Relaxed crystal structures

LiCuIn2Se4 (I-4), relaxed in r2SCAN+rVV10:
{"group": "I-4", "cell": {"a": 5.838, "c": 11.698}, "sites": [["Li", "2a", 0, 0, 0], ["Cu", "2c", 0, 0.5, 0.25], ["In", "2b", 0, 0, 0.5], ["In", "2d", 0, 0.5, 0.75], ["Se", "8g", 0.2292, 0.2569, 0.1281]]}

CdIn2Se4 (I-4), relaxed in r2SCAN+rVV10:
{"group": "I-4", "cell": {"a": 5.882, "c": 11.562}, "sites": [["Cd", "2a", 0, 0, 0], ["In", "2b", 0, 0, 0.5], ["In", "2c", 0, 0.5, 0.25], ["Se", "8g", 0.2754, 0.2328, 0.1376]]}

Cs5InTe4 (I-4), relaxed in r2SCAN+rVV10:
{"group": "I-4", "cell": {"a": 11.675, "c": 7.852}, "sites": [["In", "2a", 0, 0, 0], ["Cs", "2d", 0, 0.5, 0.75], ["Cs", "8g", 0.2196, 0.1082, 0.6772], ["Te", "8g", 0.1881, 0.0802, 0.1899]]}

Cs4KInTe4 (I-4), relaxed in r2SCAN+rVV10:
{"group": "I-4", "cell": {"a": 11.203, "c": 7.871}, "sites": [["In", "2a", 0, 0, 0], ["K", "2d", 0, 0.5, 0.75], ["Cs", "8g", 0.2329, 0.1002, 0.6698], ["Te", "8g", 0.2026, 0.0702, 0.1852]]}

Cs5InS4 (I-4), relaxed in r2SCAN+rVV10:
{"group": "I-4", "cell": {"a": 10.504, "c": 7.189}, "sites": [["In", "2a", 0, 0, 0], ["Cs", "2d", 0, 0.5, 0.75], ["Cs", "8g", 0.2313, 0.114, 0.6632], ["S", "8g", 0.1857, 0.0694, 0.1872]]}

KNaIn2Te4 (I-4), relaxed in r2SCAN+rVV10:
{"group": "I-4", "cell": {"a": 7.816, "c": 9.8}, "sites": [["Na", "2a", 0, 0, 0], ["K", "2c", 0, 0.5, 0.25], ["In", "2b", 0, 0, 0.5], ["In", "2d", 0, 0.5, 0.75], ["Te", "8g", 0.3008, 0.2345, 0.1087]]}

MgIn2Po4 (I-4), relaxed in r2SCAN+rVV10:
{"group": "I-4", "cell": {"a": 6.414, "c": 12.843}, "sites": [["Mg", "2a", 0, 0, 0], ["In", "2b", 0, 0, 0.5], ["In", "2c", 0, 0.5, 0.25], ["Po", "8g", 0.2792, 0.2203, 0.1385]]}

K5InTe4 (I-4), relaxed in r2SCAN+rVV10:
{"group": "I-4", "cell": {"a": 10.996, "c": 7.355}, "sites": [["In", "2a", 0, 0, 0], ["K", "2d", 0, 0.5, 0.75], ["K", "8g", 0.2047, 0.1122, 0.6795], ["Te", "8g", 0.1936, 0.094, 0.2035]]}

CaIn2Te4 (I-4), relaxed in r2SCAN+rVV10:
{"group": "I-4", "cell": {"a": 7.285, "c": 9.567}, "sites": [["Ca", "2a", 0, 0, 0], ["In", "2b", 0, 0, 0.5], ["In", "2c", 0, 0.5, 0.25], ["Te", "8g", 0.2779, 0.2649, 0.1555]]}

NaLiIn2Po4 (I-4), relaxed in r2SCAN+rVV10:
{"group": "I-4", "cell": {"a": 6.972, "c": 12.622}, "sites": [["Na", "2a", 0, 0, 0], ["Li", "2c", 0, 0.5, 0.25], ["In", "2b", 0, 0, 0.5], ["In", "2d", 0, 0.5, 0.75], ["Po", "8g", 0.2603, 0.2632, 0.1321]]}

NaInPo2 (I-42d), relaxed in r2SCAN+rVV10:
{"group": "I-42d", "cell": {"a": 7.535, "c": 11.27}, "sites": [["Na", "4a", 0, 0, 0], ["In", "4b", 0, 0, 0.5], ["Po", "8d", 0.2803, 0.25, 0.125]]}

MgIn2Po4 (R-3m), relaxed in r2SCAN+rVV10:
{"group": "R-3m", "cell": {"a": 4.516, "c": 43.977}, "sites": [["Mg", "3a", 0, 0, 0], ["In", "6c", 0, 0, 0.2357], ["Po", "6c", 0, 0, 0.2995], ["Po", "6c", 0, 0, 0.1292]]}

MgIn2Po4 (Imma), relaxed in r2SCAN+rVV10:
{"group": "Imma", "cell": {"a": 8.875, "b": 8.928, "c": 12.529}, "sites": [["Mg", "4a", 0, 0, 0], ["In", "4d", 0.25, 0.25, 0.75], ["In", "4e", 0, 0.25, 0.3834], ["Po", "8h", 0, 0.9874, 0.2406], ["Po", "8i", 0.225, 0.25, 0.9913]]}
